Relaxed structures: Ge5Te6

Biaxial strain was applied to Ge5Te6 in the (0001) plane. Positive strain is tensile. The atoms and the rest of the lattice relaxed, so that the only stress is the imposed one.

Ge5Te6 (R-3m), -1% biaxial strain in the (0001) plane, relaxed in r2SCAN+rVV10 (VASP):
{"group": "R-3m", "cell": {"a": 4.039, "c": 62.421}, "sites": [["Ge", "3a", 0, 0, 0], ["Ge", "6c", 0, 0, 0.2756], ["Ge", "6c", 0, 0, 0.4507], ["Te", "6c", 0, 0, 0.0834], ["Te", "6c", 0, 0, 0.192], ["Te", "6c", 0, 0, 0.361]]}

Ge5Te6 (R-3m), -1% biaxial strain in the (0001) plane, relaxed in rev-vdW-DF2 (Quantum ESPRESSO):
{"group": "R-3m", "cell": {"a": 4.067, "c": 62.334}, "sites": [["Ge", "3a", 0, 0, 0], ["Ge", "6c", 0, 0, 0.2747], ["Ge", "6c", 0, 0, 0.4524], ["Te", "6c", 0, 0, 0.0847], ["Te", "6c", 0, 0, 0.1899], ["Te", "6c", 0, 0, 0.3614]]}

Ge5Te6 (R-3m), +1% biaxial strain in the (0001) plane, relaxed in r2SCAN+rVV10 (VASP):
{"group": "R-3m", "cell": {"a": 4.12, "c": 61.011}, "sites": [["Ge", "3a", 0, 0, 0], ["Ge", "6c", 0, 0, 0.2754], ["Ge", "6c", 0, 0, 0.4511], ["Te", "6c", 0, 0, 0.0835], ["Te", "6c", 0, 0, 0.1916], ["Te", "6c", 0, 0, 0.361]]}

Ge5Te6 (R-3m), +1% biaxial strain in the (0001) plane, relaxed in rev-vdW-DF2 (Quantum ESPRESSO):
{"group": "R-3m", "cell": {"a": 4.15, "c": 60.72}, "sites": [["Ge", "3a", 0, 0, 0], ["Ge", "6c", 0, 0, 0.2745], ["Ge", "6c", 0, 0, 0.4526], ["Te", "6c", 0, 0, 0.0851], ["Te", "6c", 0, 0, 0.1895], ["Te", "6c", 0, 0, 0.3615]]}

Ge5Te6 (R-3m), +2% biaxial strain in the (0001) plane, relaxed in r2SCAN+rVV10 (VASP) (doubtful: two programs disagree under rev-vdW-DF2):
{"group": "R-3m", "cell": {"a": 4.161, "c": 60.21}, "sites": [["Ge", "3a", 0, 0, 0], ["Ge", "6c", 0, 0, 0.2752], ["Ge", "6c", 0, 0, 0.4512], ["Te", "6c", 0, 0, 0.0836], ["Te", "6c", 0, 0, 0.1915], ["Te", "6c", 0, 0, 0.3609]]}

Ge5Te6 (R-3m), +2% biaxial strain in the (0001) plane, relaxed in rev-vdW-DF2 (Quantum ESPRESSO) (doubtful: two programs disagree under rev-vdW-DF2):
{"group": "R-3m", "cell": {"a": 4.191, "c": 59.686}, "sites": [["Ge", "3a", 0, 0, 0], ["Ge", "6c", 0, 0, 0.2741], ["Ge", "6c", 0, 0, 0.4529], ["Te", "6c", 0, 0, 0.0855], ["Te", "6c", 0, 0, 0.189], ["Te", "6c", 0, 0, 0.3617]]}

Ge5Te6 (R-3m), +2% biaxial strain in the (0001) plane, other dimensions held, relaxed in r2SCAN+rVV10 (VASP):
{"group": "R-3m", "cell": {"a": 4.161, "c": 61.73}, "sites": [["Ge", "3a", 0, 0, 0], ["Ge", "6c", 0, 0, 0.2759], ["Ge", "6c", 0, 0, 0.4503], ["Te", "6c", 0, 0, 0.0824], ["Te", "6c", 0, 0, 0.1929], ["Te", "6c", 0, 0, 0.3605]]}

Ge5Te6 (R-3m), +2% biaxial strain in the (0001) plane, other dimensions held, relaxed in rev-vdW-DF2 (Quantum ESPRESSO):
{"group": "R-3m", "cell": {"a": 4.191, "c": 61.592}, "sites": [["Ge", "3a", 0, 0, 0], ["Ge", "6c", 0, 0, 0.2748], ["Ge", "6c", 0, 0, 0.4524], ["Te", "6c", 0, 0, 0.0841], ["Te", "6c", 0, 0, 0.1903], ["Te", "6c", 0, 0, 0.3611]]}
